Relaxed structures from a DFT study of the reaction SiCl2(g) + CH3* → CH2(SiHCl2)* (insertion in a surface bond) at a surface C atom at a step's edge on otherwise H-covered 4H-SiC(0001) with bilayer steps

They can include metastable forms and reference structures, such as a clean host or a free molecule. Learned potentials proposed many of the starting structures, and made any amorphous part.

A slab (C81H66Si80), relaxed in r2SCAN+rVV10 with the first 96 atoms held:
227
Lattice="12.2996 0 0 0 21.3035 0 0 0 25" pbc="T T F"
H 0 1.775 6
H 3.075 1.775 6
H 6.15 1.775 6
H 9.225 1.775 6
H 1.537 4.438 6
H 4.612 4.438 6
H 7.687 4.438 6
H 10.762 4.438 6
H 0 7.101 6
H 3.075 7.101 6
H 6.15 7.101 6
H 9.225 7.101 6
H 1.537 9.764 6
H 4.612 9.764 6
H 7.687 9.764 6
H 10.762 9.764 6
H 0 12.427 6
H 3.075 12.427 6
H 6.15 12.427 6
H 9.225 12.427 6
H 1.537 15.09 6
H 4.612 15.09 6
H 7.687 15.09 6
H 10.762 15.09 6
H 0 17.753 6
H 3.075 17.753 6
H 6.15 17.753 6
H 9.225 17.753 6
H 1.537 20.416 6
H 4.612 20.416 6
H 7.687 20.416 6
H 10.762 20.416 6
C 0 1.775 7.08
C 3.075 1.775 7.08
C 6.15 1.775 7.08
C 9.225 1.775 7.08
C 1.537 4.438 7.08
C 4.612 4.438 7.08
C 7.687 4.438 7.08
C 10.762 4.438 7.08
C 0 7.101 7.08
C 3.075 7.101 7.08
C 6.15 7.101 7.08
C 9.225 7.101 7.08
C 1.537 9.764 7.08
C 4.612 9.764 7.08
C 7.687 9.764 7.08
C 10.762 9.764 7.08
C 0 12.427 7.08
C 3.075 12.427 7.08
C 6.15 12.427 7.08
C 9.225 12.427 7.08
C 1.537 15.09 7.08
C 4.612 15.09 7.08
C 7.687 15.09 7.08
C 10.762 15.09 7.08
C 0 17.753 7.08
C 3.075 17.753 7.08
C 6.15 17.753 7.08
C 9.225 17.753 7.08
C 1.537 20.416 7.08
C 4.612 20.416 7.08
C 7.687 20.416 7.08
C 10.762 20.416 7.08
Si 0 0 7.707
Si 3.075 0 7.707
Si 6.15 0 7.707
Si 9.225 0 7.707
Si 1.537 2.663 7.707
Si 4.612 2.663 7.707
Si 7.687 2.663 7.707
Si 10.762 2.663 7.707
Si 0 5.326 7.707
Si 3.075 5.326 7.707
Si 6.15 5.326 7.707
Si 9.225 5.326 7.707
Si 1.537 7.989 7.707
Si 4.612 7.989 7.707
Si 7.687 7.989 7.707
Si 10.762 7.989 7.707
Si 0 10.652 7.707
Si 3.075 10.652 7.707
Si 6.15 10.652 7.707
Si 9.225 10.652 7.707
Si 1.537 13.315 7.707
Si 4.612 13.315 7.707
Si 7.687 13.315 7.707
Si 10.762 13.315 7.707
Si 0 15.978 7.707
Si 3.075 15.978 7.707
Si 6.15 15.978 7.707
Si 9.225 15.978 7.707
Si 1.537 18.641 7.707
Si 4.612 18.641 7.707
Si 7.687 18.641 7.707
Si 10.762 18.641 7.707
C 0 0.004 9.545
C 3.075 0.003 9.546
C 6.15 0.003 9.546
C 9.225 0.004 9.545
C 1.538 2.646 9.578
C 4.612 2.645 9.577
C 7.687 2.646 9.578
C 10.762 2.647 9.578
C 0 5.295 9.601
C 3.076 5.293 9.598
C 6.149 5.293 9.598
C 9.224 5.295 9.601
C 1.538 7.967 9.603
C 4.612 7.985 9.623
C 7.686 7.967 9.603
C 10.762 7.966 9.603
C 0.001 10.643 9.611
C 9.224 10.643 9.611
C 3.075 10.652 9.622
C 6.15 10.652 9.622
C 1.528 13.328 9.581
C 4.612 13.325 9.592
C 7.697 13.328 9.581
C 10.762 13.32 9.596
C 3.074 15.995 9.6
C 6.151 15.995 9.6
C 9.226 15.996 9.6
C 12.298 15.996 9.6
C 1.537 18.676 9.649
C 4.612 18.675 9.649
C 7.688 18.676 9.649
C 10.762 18.676 9.649
Si 0 1.753 10.172
Si 3.075 1.752 10.171
Si 6.15 1.752 10.171
Si 9.225 1.753 10.172
Si 1.538 4.397 10.228
Si 4.612 4.395 10.227
Si 7.687 4.397 10.228
Si 10.762 4.398 10.23
Si 0 7.064 10.234
Si 3.076 7.062 10.231
Si 6.149 7.062 10.231
Si 9.224 7.064 10.233
Si 1.54 9.743 10.249
Si 7.685 9.743 10.249
Si 10.762 9.743 10.245
Si 0.001 12.429 10.203
Si 3.062 12.446 10.191
Si 6.163 12.446 10.191
Si 9.224 12.429 10.203
Si 1.535 15.102 10.21
Si 4.613 15.103 10.214
Si 7.69 15.102 10.21
Si 10.762 15.101 10.214
Si -0.001 17.772 10.244
Si 3.074 17.771 10.244
Si 6.15 17.771 10.244
Si 9.225 17.772 10.244
Si 4.612 9.771 10.302
Si 1.537 20.494 10.256
Si 4.612 20.494 10.256
Si 7.688 20.494 10.256
Si 10.762 20.494 10.256
H 0.011 12.466 11.696
H 9.214 12.466 11.696
H 3.004 12.552 11.668
H 6.222 12.552 11.668
H 1.535 15.085 11.7
H 4.613 15.092 11.704
H 7.69 15.085 11.7
H 10.762 15.093 11.704
H 0 17.736 11.736
H 3.075 17.736 11.736
H 6.15 17.736 11.736
H 9.225 17.737 11.736
C -0.001 1.58 12.047
C 3.074 1.579 12.047
C 6.15 1.579 12.047
C 9.226 1.58 12.047
C 1.535 4.281 12.115
C 4.612 4.278 12.114
C 7.69 4.281 12.115
C 10.762 4.286 12.117
C 0 6.984 12.121
C 3.071 6.96 12.112
C 6.154 6.96 12.112
C 9.225 6.984 12.121
C 1.544 9.617 12.125
C 7.68 9.617 12.125
C 10.762 9.629 12.121
C 4.612 9.647 12.214
Si 1.537 0.512 12.346
Si 4.612 0.512 12.346
Si 7.688 0.512 12.346
Si 10.762 0.511 12.345
H 10.762 10.642 12.547
H 1.551 10.627 12.558
H 7.674 10.627 12.558
Si 3.074 3.353 12.717
Si 6.151 3.353 12.718
Si 9.226 3.354 12.718
Si 12.298 3.354 12.718
Si 1.533 6.068 12.731
Si 4.612 6.065 12.728
Si 7.692 6.068 12.731
Si 10.762 6.078 12.734
Si 3.071 8.717 12.752
Si 6.154 8.718 12.752
Si 0 8.76 12.752
Si 9.224 8.76 12.752
H 3.737 11.527 13.026
H 5.483 11.532 13.022
C 4.612 10.894 13.156
H 1.536 21.193 13.696
H 4.612 21.194 13.697
H 7.688 21.194 13.697
H 10.763 21.192 13.696
H -0.001 3.343 14.208
H 3.074 3.344 14.208
H 6.151 3.344 14.208
H 9.225 3.344 14.208
H 1.537 6.079 14.223
H 4.613 6.084 14.22
H 7.688 6.08 14.223
H 10.762 6.086 14.225
H 3.054 8.704 14.244
H 6.171 8.704 14.244
H 9.228 8.763 14.242
H 12.297 8.764 14.242
H 4.615 10.561 14.198

A slab (C81Cl2H66Si81), relaxed in r2SCAN+rVV10 with the first 96 atoms held:
230
Lattice="12.2996 0 0 0 21.3035 0 0 0 25" pbc="T T F"
H 0 1.775 6
H 3.075 1.775 6
H 6.15 1.775 6
H 9.225 1.775 6
H 1.537 4.438 6
H 4.612 4.438 6
H 7.687 4.438 6
H 10.762 4.438 6
H 0 7.101 6
H 3.075 7.101 6
H 6.15 7.101 6
H 9.225 7.101 6
H 1.537 9.764 6
H 4.612 9.764 6
H 7.687 9.764 6
H 10.762 9.764 6
H 0 12.427 6
H 3.075 12.427 6
H 6.15 12.427 6
H 9.225 12.427 6
H 1.537 15.09 6
H 4.612 15.09 6
H 7.687 15.09 6
H 10.762 15.09 6
H 0 17.753 6
H 3.075 17.753 6
H 6.15 17.753 6
H 9.225 17.753 6
H 1.537 20.416 6
H 4.612 20.416 6
H 7.687 20.416 6
H 10.762 20.416 6
C 0 1.775 7.08
C 3.075 1.775 7.08
C 6.15 1.775 7.08
C 9.225 1.775 7.08
C 1.537 4.438 7.08
C 4.612 4.438 7.08
C 7.687 4.438 7.08
C 10.762 4.438 7.08
C 0 7.101 7.08
C 3.075 7.101 7.08
C 6.15 7.101 7.08
C 9.225 7.101 7.08
C 1.537 9.764 7.08
C 4.612 9.764 7.08
C 7.687 9.764 7.08
C 10.762 9.764 7.08
C 0 12.427 7.08
C 3.075 12.427 7.08
C 6.15 12.427 7.08
C 9.225 12.427 7.08
C 1.537 15.09 7.08
C 4.612 15.09 7.08
C 7.687 15.09 7.08
C 10.762 15.09 7.08
C 0 17.753 7.08
C 3.075 17.753 7.08
C 6.15 17.753 7.08
C 9.225 17.753 7.08
C 1.537 20.416 7.08
C 4.612 20.416 7.08
C 7.687 20.416 7.08
C 10.762 20.416 7.08
Si 0 0 7.707
Si 3.075 0 7.707
Si 6.15 0 7.707
Si 9.225 0 7.707
Si 1.537 2.663 7.707
Si 4.612 2.663 7.707
Si 7.687 2.663 7.707
Si 10.762 2.663 7.707
Si 0 5.326 7.707
Si 3.075 5.326 7.707
Si 6.15 5.326 7.707
Si 9.225 5.326 7.707
Si 1.537 7.989 7.707
Si 4.612 7.989 7.707
Si 7.687 7.989 7.707
Si 10.762 7.989 7.707
Si 0 10.652 7.707
Si 3.075 10.652 7.707
Si 6.15 10.652 7.707
Si 9.225 10.652 7.707
Si 1.537 13.315 7.707
Si 4.612 13.315 7.707
Si 7.687 13.315 7.707
Si 10.762 13.315 7.707
Si 0 15.978 7.707
Si 3.075 15.978 7.707
Si 6.15 15.978 7.707
Si 9.225 15.978 7.707
Si 1.537 18.641 7.707
Si 4.612 18.641 7.707
Si 7.687 18.641 7.707
Si 10.762 18.641 7.707
C 0 0.004 9.545
C 3.075 0.003 9.545
C 6.15 0.003 9.546
C 9.225 0.004 9.545
C 1.538 2.646 9.578
C 4.612 2.645 9.577
C 7.687 2.646 9.578
C 10.762 2.647 9.578
C 0 5.295 9.6
C 3.076 5.294 9.597
C 6.148 5.294 9.597
C 9.224 5.295 9.6
C 1.538 7.968 9.602
C 4.612 7.985 9.623
C 7.686 7.967 9.602
C 10.762 7.967 9.603
C 0.001 10.642 9.609
C 9.223 10.643 9.61
C 3.075 10.652 9.621
C 6.149 10.653 9.622
C 1.529 13.324 9.585
C 4.614 13.325 9.589
C 7.697 13.329 9.58
C 10.761 13.32 9.593
C 3.075 15.994 9.606
C 6.151 15.995 9.6
C 9.227 15.997 9.6
C 12.297 15.997 9.606
C 1.537 18.676 9.646
C 7.687 18.675 9.649
C 10.762 18.677 9.647
C 4.612 18.674 9.651
Si 0 1.754 10.172
Si 3.075 1.753 10.172
Si 6.15 1.753 10.172
Si 9.225 1.754 10.172
Si 1.537 4.397 10.228
Si 4.612 4.396 10.228
Si 7.687 4.397 10.228
Si 10.762 4.398 10.23
Si 0 7.064 10.234
Si 3.075 7.062 10.232
Si 6.149 7.063 10.232
Si 9.224 7.064 10.234
Si 10.762 9.742 10.247
Si 3.069 12.443 10.194
Si 6.164 12.446 10.191
Si 9.224 12.428 10.204
Si 12.293 12.425 10.205
Si 1.534 15.098 10.176
Si 4.618 15.099 10.215
Si 7.691 15.101 10.211
Si 10.758 15.096 10.219
Si -0.001 17.779 10.247
Si 3.072 17.776 10.246
Si 6.151 17.771 10.246
Si 9.226 17.772 10.246
Si 1.539 9.743 10.251
Si 7.685 9.743 10.25
Si 4.612 9.77 10.303
Si 1.537 20.496 10.257
Si 4.612 20.495 10.258
Si 7.688 20.494 10.257
Si 10.762 20.495 10.257
H 9.216 12.469 11.695
H 12.294 12.464 11.692
H 3.023 12.554 11.668
H 6.224 12.556 11.667
H 1.56 15.073 11.711
H 4.615 15.087 11.705
H 7.69 15.086 11.701
H 10.763 15.085 11.708
H 3.064 17.733 11.739
H 6.15 17.734 11.738
H 9.227 17.737 11.737
H 0.003 17.75 11.735
C -0.001 1.58 12.047
C 3.074 1.579 12.047
C 6.15 1.579 12.047
C 9.225 1.58 12.047
C 1.535 4.281 12.115
C 4.612 4.279 12.114
C 7.689 4.282 12.115
C 10.762 4.287 12.117
C -0.001 6.985 12.121
C 3.07 6.961 12.112
C 6.153 6.962 12.112
C 9.225 6.985 12.121
C 1.544 9.62 12.125
C 7.68 9.619 12.125
C 10.762 9.631 12.121
C 4.61 9.649 12.214
Si 1.536 0.513 12.347
Si 4.612 0.513 12.347
Si 7.688 0.513 12.347
Si 10.762 0.512 12.347
H 10.765 10.643 12.55
H 1.549 10.63 12.561
H 7.671 10.629 12.559
Si 3.073 3.354 12.718
Si 6.151 3.354 12.718
Si 9.226 3.355 12.718
Si 12.298 3.355 12.718
Si 1.533 6.069 12.732
Si 4.612 6.066 12.729
Si 7.691 6.07 12.732
Si 10.762 6.079 12.734
Si 3.069 8.72 12.754
Si 6.152 8.721 12.753
Si 0.001 8.763 12.754
Si 9.225 8.762 12.753
H 5.441 11.564 12.996
H 3.695 11.498 13.057
C 4.597 10.896 13.155
H 1.537 21.192 13.697
H 4.612 21.193 13.697
H 7.688 21.193 13.697
H 10.762 21.192 13.696
Si 2.016 15.101 13.804
H -0.001 3.344 14.208
H 3.074 3.344 14.208
H 6.151 3.344 14.208
H 9.225 3.344 14.208
H 1.536 6.079 14.223
H 4.612 6.084 14.22
H 7.687 6.08 14.223
H 10.762 6.086 14.225
H 3.052 8.704 14.245
H 6.169 8.705 14.244
H 9.227 8.764 14.243
H 12.297 8.764 14.243
H 4.641 10.564 14.197
Cl 1.394 13.114 14.183
Cl 0.25 16.134 14.252

A slab (C81Cl2H66Si81), relaxed in r2SCAN+rVV10 with the first 96 atoms held:
230
Lattice="12.2996 0 0 0 21.3035 0 0 0 25" pbc="T T F"
H 0 1.775 6
H 3.075 1.775 6
H 6.15 1.775 6
H 9.225 1.775 6
H 1.537 4.438 6
H 4.612 4.438 6
H 7.687 4.438 6
H 10.762 4.438 6
H 0 7.101 6
H 3.075 7.101 6
H 6.15 7.101 6
H 9.225 7.101 6
H 1.537 9.764 6
H 4.612 9.764 6
H 7.687 9.764 6
H 10.762 9.764 6
H 0 12.427 6
H 3.075 12.427 6
H 6.15 12.427 6
H 9.225 12.427 6
H 1.537 15.09 6
H 4.612 15.09 6
H 7.687 15.09 6
H 10.762 15.09 6
H 0 17.753 6
H 3.075 17.753 6
H 6.15 17.753 6
H 9.225 17.753 6
H 1.537 20.416 6
H 4.612 20.416 6
H 7.687 20.416 6
H 10.762 20.416 6
C 0 1.775 7.08
C 3.075 1.775 7.08
C 6.15 1.775 7.08
C 9.225 1.775 7.08
C 1.537 4.438 7.08
C 4.612 4.438 7.08
C 7.687 4.438 7.08
C 10.762 4.438 7.08
C 0 7.101 7.08
C 3.075 7.101 7.08
C 6.15 7.101 7.08
C 9.225 7.101 7.08
C 1.537 9.764 7.08
C 4.612 9.764 7.08
C 7.687 9.764 7.08
C 10.762 9.764 7.08
C 0 12.427 7.08
C 3.075 12.427 7.08
C 6.15 12.427 7.08
C 9.225 12.427 7.08
C 1.537 15.09 7.08
C 4.612 15.09 7.08
C 7.687 15.09 7.08
C 10.762 15.09 7.08
C 0 17.753 7.08
C 3.075 17.753 7.08
C 6.15 17.753 7.08
C 9.225 17.753 7.08
C 1.537 20.416 7.08
C 4.612 20.416 7.08
C 7.687 20.416 7.08
C 10.762 20.416 7.08
Si 0 0 7.707
Si 3.075 0 7.707
Si 6.15 0 7.707
Si 9.225 0 7.707
Si 1.537 2.663 7.707
Si 4.612 2.663 7.707
Si 7.687 2.663 7.707
Si 10.762 2.663 7.707
Si 0 5.326 7.707
Si 3.075 5.326 7.707
Si 6.15 5.326 7.707
Si 9.225 5.326 7.707
Si 1.537 7.989 7.707
Si 4.612 7.989 7.707
Si 7.687 7.989 7.707
Si 10.762 7.989 7.707
Si 0 10.652 7.707
Si 3.075 10.652 7.707
Si 6.15 10.652 7.707
Si 9.225 10.652 7.707
Si 1.537 13.315 7.707
Si 4.612 13.315 7.707
Si 7.687 13.315 7.707
Si 10.762 13.315 7.707
Si 0 15.978 7.707
Si 3.075 15.978 7.707
Si 6.15 15.978 7.707
Si 9.225 15.978 7.707
Si 1.537 18.641 7.707
Si 4.612 18.641 7.707
Si 7.687 18.641 7.707
Si 10.762 18.641 7.707
C 0 0.004 9.545
C 3.075 0.003 9.545
C 6.15 0.004 9.545
C 9.225 0.004 9.545
C 1.537 2.646 9.577
C 4.612 2.645 9.578
C 7.687 2.646 9.578
C 10.762 2.647 9.578
C 0 5.294 9.599
C 3.076 5.293 9.599
C 6.148 5.294 9.598
C 9.224 5.295 9.601
C 1.538 7.967 9.603
C 4.612 7.984 9.623
C 7.686 7.968 9.603
C 10.761 7.967 9.602
C 0 10.643 9.611
C 9.223 10.643 9.611
C 3.073 10.651 9.621
C 6.15 10.653 9.623
C 1.53 13.327 9.583
C 4.614 13.325 9.593
C 7.699 13.329 9.578
C 10.763 13.32 9.596
C -0.001 15.996 9.599
C 3.075 15.995 9.6
C 6.151 15.995 9.6
C 9.227 15.997 9.599
C 1.537 18.676 9.649
C 4.613 18.675 9.649
C 7.688 18.676 9.649
C 10.762 18.677 9.648
Si -0.001 1.753 10.172
Si 3.074 1.752 10.172
Si 6.15 1.752 10.172
Si 9.225 1.753 10.172
Si 1.536 4.395 10.228
Si 4.613 4.395 10.229
Si 7.687 4.396 10.229
Si 10.761 4.397 10.23
Si 3.074 7.061 10.227
Si 6.149 7.061 10.231
Si 9.224 7.064 10.234
Si 12.298 7.062 10.232
Si 1.536 9.743 10.246
Si 10.761 9.743 10.247
Si 0.002 12.43 10.206
Si 3.064 12.446 10.196
Si 6.167 12.45 10.189
Si 9.225 12.43 10.203
Si 1.535 15.102 10.211
Si 4.613 15.103 10.214
Si 7.691 15.103 10.21
Si 10.763 15.101 10.214
Si 0 17.772 10.244
Si 3.075 17.771 10.245
Si 6.15 17.772 10.245
Si 9.226 17.772 10.244
Si 7.685 9.743 10.251
Si 4.611 9.771 10.293
Si 1.537 20.494 10.256
Si 4.612 20.494 10.256
Si 7.687 20.494 10.256
Si 10.762 20.494 10.256
H 0.012 12.464 11.698
H 3.015 12.54 11.674
H 9.213 12.466 11.695
H 6.244 12.561 11.664
H 1.536 15.086 11.701
H 4.613 15.092 11.705
H 7.69 15.083 11.7
H 10.763 15.093 11.705
H 0 17.736 11.736
H 3.074 17.736 11.736
H 6.15 17.736 11.736
H 9.225 17.737 11.736
C 3.074 1.579 12.047
C 6.15 1.579 12.047
C 9.225 1.58 12.047
C 12.298 1.579 12.047
C 1.534 4.279 12.113
C 4.611 4.279 12.116
C 7.688 4.282 12.115
C 10.761 4.286 12.116
C 3.068 6.958 12.116
C 6.152 6.962 12.111
C 9.223 6.985 12.121
C 12.296 6.98 12.116
C 1.537 9.617 12.128
C 7.678 9.62 12.127
C 10.76 9.629 12.12
C 4.609 9.649 12.211
Si 1.536 0.511 12.346
Si 4.612 0.512 12.346
Si 7.687 0.512 12.346
Si 10.761 0.511 12.346
H 1.542 10.624 12.567
H 7.668 10.63 12.561
H 10.766 10.64 12.552
Si 3.072 3.352 12.719
Si 6.151 3.352 12.719
Si 9.225 3.354 12.719
Si 12.296 3.353 12.719
Si 1.524 6.064 12.734
Si 4.615 6.064 12.732
Si 7.691 6.069 12.732
Si 10.76 6.077 12.734
Si 3.066 8.72 12.704
Si 6.153 8.719 12.753
Si 9.223 8.761 12.755
Si 12.291 8.753 12.758
H 5.347 11.635 12.896
C 4.583 10.903 13.141
H 3.627 11.425 13.13
H 1.536 21.193 13.696
H 4.612 21.193 13.697
H 7.687 21.193 13.696
H 10.761 21.192 13.696
H -0.001 3.344 14.208
H 3.071 3.345 14.209
H 6.15 3.345 14.209
H 9.224 3.344 14.209
H 1.531 6.075 14.222
H 4.61 6.091 14.223
H 7.685 6.081 14.223
H 10.764 6.087 14.225
H 6.157 8.704 14.244
H 12.281 8.737 14.242
H 9.226 8.764 14.244
H 4.759 10.594 14.177
H 3.085 8.725 14.253
Cl 1.699 10.997 15.521
Si 2.987 9.416 16.112
Cl 1.596 7.964 16.706

A slab (C81Cl2H66Si81), relaxed in r2SCAN+rVV10 with the first 96 atoms held:
230
Lattice="12.2996 0 0 0 21.3035 0 0 0 25" pbc="T T F"
H 0 1.775 6
H 3.075 1.775 6
H 6.15 1.775 6
H 9.225 1.775 6
H 1.537 4.438 6
H 4.612 4.438 6
H 7.687 4.438 6
H 10.762 4.438 6
H 0 7.101 6
H 3.075 7.101 6
H 6.15 7.101 6
H 9.225 7.101 6
H 1.537 9.764 6
H 4.612 9.764 6
H 7.687 9.764 6
H 10.762 9.764 6
H 0 12.427 6
H 3.075 12.427 6
H 6.15 12.427 6
H 9.225 12.427 6
H 1.537 15.09 6
H 4.612 15.09 6
H 7.687 15.09 6
H 10.762 15.09 6
H 0 17.753 6
H 3.075 17.753 6
H 6.15 17.753 6
H 9.225 17.753 6
H 1.537 20.416 6
H 4.612 20.416 6
H 7.687 20.416 6
H 10.762 20.416 6
C 0 1.775 7.08
C 3.075 1.775 7.08
C 6.15 1.775 7.08
C 9.225 1.775 7.08
C 1.537 4.438 7.08
C 4.612 4.438 7.08
C 7.687 4.438 7.08
C 10.762 4.438 7.08
C 0 7.101 7.08
C 3.075 7.101 7.08
C 6.15 7.101 7.08
C 9.225 7.101 7.08
C 1.537 9.764 7.08
C 4.612 9.764 7.08
C 7.687 9.764 7.08
C 10.762 9.764 7.08
C 0 12.427 7.08
C 3.075 12.427 7.08
C 6.15 12.427 7.08
C 9.225 12.427 7.08
C 1.537 15.09 7.08
C 4.612 15.09 7.08
C 7.687 15.09 7.08
C 10.762 15.09 7.08
C 0 17.753 7.08
C 3.075 17.753 7.08
C 6.15 17.753 7.08
C 9.225 17.753 7.08
C 1.537 20.416 7.08
C 4.612 20.416 7.08
C 7.687 20.416 7.08
C 10.762 20.416 7.08
Si 0 0 7.707
Si 3.075 0 7.707
Si 6.15 0 7.707
Si 9.225 0 7.707
Si 1.537 2.663 7.707
Si 4.612 2.663 7.707
Si 7.687 2.663 7.707
Si 10.762 2.663 7.707
Si 0 5.326 7.707
Si 3.075 5.326 7.707
Si 6.15 5.326 7.707
Si 9.225 5.326 7.707
Si 1.537 7.989 7.707
Si 4.612 7.989 7.707
Si 7.687 7.989 7.707
Si 10.762 7.989 7.707
Si 0 10.652 7.707
Si 3.075 10.652 7.707
Si 6.15 10.652 7.707
Si 9.225 10.652 7.707
Si 1.537 13.315 7.707
Si 4.612 13.315 7.707
Si 7.687 13.315 7.707
Si 10.762 13.315 7.707
Si 0 15.978 7.707
Si 3.075 15.978 7.707
Si 6.15 15.978 7.707
Si 9.225 15.978 7.707
Si 1.537 18.641 7.707
Si 4.612 18.641 7.707
Si 7.687 18.641 7.707
Si 10.762 18.641 7.707
C 0 0.005 9.545
C 3.075 0.003 9.546
C 6.15 0.004 9.546
C 9.225 0.005 9.546
C 1.538 2.646 9.577
C 4.612 2.645 9.577
C 7.687 2.647 9.578
C 10.762 2.648 9.579
C 0 5.293 9.599
C 3.076 5.293 9.598
C 6.148 5.293 9.596
C 9.224 5.297 9.605
C 1.538 7.967 9.603
C 4.612 7.984 9.623
C 7.686 7.967 9.604
C 10.762 7.965 9.601
C 0.002 10.643 9.609
C 9.223 10.642 9.611
C 3.074 10.652 9.622
C 6.148 10.653 9.623
C 1.529 13.327 9.582
C 4.613 13.325 9.592
C 7.698 13.328 9.581
C 10.763 13.32 9.596
C 3.074 15.995 9.6
C 6.151 15.995 9.599
C 9.226 15.996 9.599
C 12.298 15.996 9.599
C 1.537 18.676 9.649
C 4.613 18.675 9.649
C 7.688 18.676 9.649
C 10.762 18.677 9.649
Si 0 1.753 10.172
Si 3.075 1.752 10.171
Si 6.15 1.752 10.172
Si 9.225 1.753 10.172
Si 1.538 4.396 10.228
Si 4.612 4.394 10.227
Si 7.686 4.397 10.23
Si 10.763 4.398 10.231
Si 0.002 7.061 10.23
Si 3.076 7.062 10.232
Si 6.147 7.06 10.229
Si 9.224 7.066 10.231
Si 7.682 9.745 10.244
Si 10.765 9.743 10.235
Si 0.001 12.43 10.206
Si 3.064 12.446 10.194
Si 6.164 12.449 10.193
Si 9.225 12.43 10.207
Si 1.535 15.102 10.211
Si 4.613 15.103 10.214
Si 7.691 15.102 10.212
Si 10.762 15.101 10.215
Si -0.001 17.772 10.245
Si 3.075 17.771 10.245
Si 6.151 17.771 10.245
Si 9.226 17.771 10.245
Si 1.539 9.743 10.251
Si 4.61 9.771 10.303
Si 1.537 20.494 10.256
Si 4.613 20.493 10.256
Si 7.688 20.494 10.256
Si 10.762 20.494 10.256
H 0.009 12.462 11.698
H 3.012 12.546 11.672
H 9.215 12.461 11.699
H 6.227 12.552 11.67
H 1.535 15.086 11.701
H 4.613 15.093 11.704
H 7.69 15.085 11.701
H 10.762 15.093 11.705
H 0 17.737 11.736
H 3.075 17.736 11.736
H 6.15 17.735 11.736
H 9.225 17.736 11.736
C 3.074 1.579 12.047
C 6.151 1.58 12.047
C 9.225 1.581 12.048
C 12.298 1.58 12.047
C 1.535 4.279 12.114
C 4.612 4.278 12.114
C 7.69 4.284 12.117
C 10.761 4.288 12.119
C 0 6.98 12.114
C 3.07 6.959 12.112
C 6.152 6.959 12.106
C 9.225 6.991 12.135
C 1.542 9.617 12.128
C 7.672 9.624 12.127
C 10.769 9.631 12.109
C 4.609 9.647 12.215
Si 1.536 0.511 12.346
Si 4.613 0.512 12.346
Si 7.688 0.512 12.346
Si 10.762 0.511 12.346
H 10.772 10.644 12.533
H 1.542 10.625 12.565
H 7.662 10.633 12.561
Si -0.001 3.353 12.719
Si 3.074 3.352 12.718
Si 6.15 3.353 12.718
Si 9.226 3.354 12.72
Si 1.533 6.066 12.73
Si 4.611 6.064 12.727
Si 7.684 6.07 12.734
Si 10.768 6.078 12.736
Si 9.227 8.781 12.696
Si 3.069 8.717 12.757
Si 6.146 8.713 12.755
Si 0.002 8.753 12.751
H 5.43 11.571 12.989
H 3.687 11.48 13.079
C 4.599 10.892 13.162
H 1.536 21.194 13.697
H 4.613 21.194 13.697
H 7.688 21.195 13.697
H 10.762 21.194 13.697
H -0.001 3.344 14.209
H 3.074 3.344 14.208
H 6.15 3.345 14.209
H 9.225 3.345 14.21
H 1.531 6.081 14.221
H 4.616 6.085 14.218
H 7.679 6.087 14.226
H 10.77 6.092 14.228
H 3.052 8.701 14.247
H 6.162 8.666 14.242
H 12.287 8.724 14.239
H 4.672 10.558 14.201
H 9.255 8.851 14.256
Cl 10.813 11.291 15.168
Cl 7.616 11.058 15.425
Si 9.35 9.942 15.896
